Relaxed structures from a DFT study of the reaction C (adatom) + Ge (top layer) → C (top layer) + Ge (adatom) (an adatom's exchange into the top layer) on clean Si(001)-2×1, with its top layer of Ge

They can include metastable forms and reference structures, such as a clean host or a free molecule. Learned potentials proposed many of the starting structures, and made any amorphous part.

A slab (CGe16H32Si96), relaxed in r2SCAN+rVV10 with the first 64 atoms held:
145
Lattice="15.3748 0 0 0 15.3748 0 0 0 22.5" pbc="T T F"
H 1.922 0.789 6
H 5.766 0.789 6
H 9.609 0.789 6
H 13.453 0.789 6
H 1.922 3.055 6
H 5.766 3.055 6
H 9.609 3.055 6
H 13.453 3.055 6
H 1.922 4.633 6
H 5.766 4.633 6
H 9.609 4.633 6
H 13.453 4.633 6
H 1.922 6.899 6
H 5.766 6.899 6
H 9.609 6.899 6
H 13.453 6.899 6
H 1.922 8.476 6
H 5.766 8.476 6
H 9.609 8.476 6
H 13.453 8.476 6
H 1.922 10.742 6
H 5.766 10.742 6
H 9.609 10.742 6
H 13.453 10.742 6
H 1.922 12.32 6
H 5.766 12.32 6
H 9.609 12.32 6
H 13.453 12.32 6
H 1.922 14.586 6
H 5.766 14.586 6
H 9.609 14.586 6
H 13.453 14.586 6
Si 1.922 1.922 6.968
Si 5.766 1.922 6.968
Si 9.609 1.922 6.968
Si 13.453 1.922 6.968
Si 1.922 5.766 6.968
Si 5.766 5.766 6.968
Si 9.609 5.766 6.968
Si 13.453 5.766 6.968
Si 1.922 9.609 6.968
Si 5.766 9.609 6.968
Si 9.609 9.609 6.968
Si 13.453 9.609 6.968
Si 1.922 13.453 6.968
Si 5.766 13.453 6.968
Si 9.609 13.453 6.968
Si 13.453 13.453 6.968
Si 0 1.922 8.327
Si 3.844 1.922 8.327
Si 7.687 1.922 8.327
Si 11.531 1.922 8.327
Si 0 5.766 8.327
Si 3.844 5.766 8.327
Si 7.687 5.766 8.327
Si 11.531 5.766 8.327
Si 0 9.609 8.327
Si 3.844 9.609 8.327
Si 7.687 9.609 8.327
Si 11.531 9.609 8.327
Si 0 13.453 8.327
Si 3.844 13.453 8.327
Si 7.687 13.453 8.327
Si 11.531 13.453 8.327
Si 15.33 0.002 9.685
Si 3.899 3.849 9.694
Si 7.664 3.841 9.677
Si 11.584 3.845 9.685
Si 15.347 3.851 9.698
Si 3.836 7.684 9.67
Si 7.639 7.688 9.676
Si 11.558 7.684 9.669
Si 15.32 7.684 9.684
Si 3.89 11.531 9.682
Si 7.66 11.536 9.668
Si 11.588 11.533 9.678
Si 15.359 11.531 9.685
Si 3.878 15.371 9.699
Si 7.652 15.373 9.698
Si 11.539 15.373 9.695
Si 9.622 3.817 10.941
Si 9.601 7.677 10.933
Si 9.618 11.567 10.921
Si 1.908 0 10.964
Si 1.942 3.847 10.966
Si 1.89 7.686 10.968
Si 1.943 11.532 10.964
Si 9.591 15.364 11.007
Si 13.433 0.01 11.118
Si 5.802 3.852 11.139
Si 5.721 7.672 11.08
Si 13.427 7.684 11.121
Si 5.787 11.534 11.111
Si 13.477 11.532 11.124
Si 13.457 3.868 11.154
Si 5.772 15.364 11.153
Si 9.626 5.741 12.249
Si 9.712 9.644 12.195
Si 1.929 1.923 12.3
Si 9.622 1.928 12.319
Si 1.911 5.766 12.309
Si 1.921 9.611 12.3
Si 9.621 13.425 12.33
Si 1.934 13.453 12.303
Si 5.789 1.929 12.537
Si 13.449 1.93 12.526
Si 5.775 5.797 12.529
Si 5.725 9.585 12.464
Si 13.442 9.6 12.51
Si 13.461 13.462 12.508
Si 13.398 5.8 12.573
Si 5.802 13.42 12.552
Si 7.804 9.298 13.552
Si 0.079 1.799 13.79
Si 7.792 1.866 13.818
Si 3.779 2.051 13.792
Si 11.462 2.076 13.818
Si 3.769 5.64 13.797
Si 11.34 5.717 13.836
Si 0.056 5.905 13.807
Si 7.812 6.059 13.761
Si 0.067 9.483 13.789
Si 3.767 9.729 13.798
Si 11.437 9.716 13.766
Si 3.785 13.314 13.797
Si 11.482 13.315 13.798
Si 7.813 13.388 13.849
Si 0.08 13.588 13.789
C 8.294 7.733 14.417
Ge 10.617 -0.001 14.589
Ge 0.93 3.853 14.605
Ge 2.897 7.683 14.609
Ge 0.931 11.534 14.6
Ge 2.923 15.37 14.601
Ge 8.659 3.978 14.691
Ge 8.715 11.237 14.755
Ge 10.549 7.771 14.934
Ge 0.539 0.004 15.403
Ge 3.317 3.842 15.405
Ge 11.042 3.89 15.438
Ge 0.521 7.7 15.414
Ge 3.318 11.527 15.41
Ge 11.151 11.487 15.421
Ge 8.25 15.331 15.383
Ge 8.601 8.659 16.175
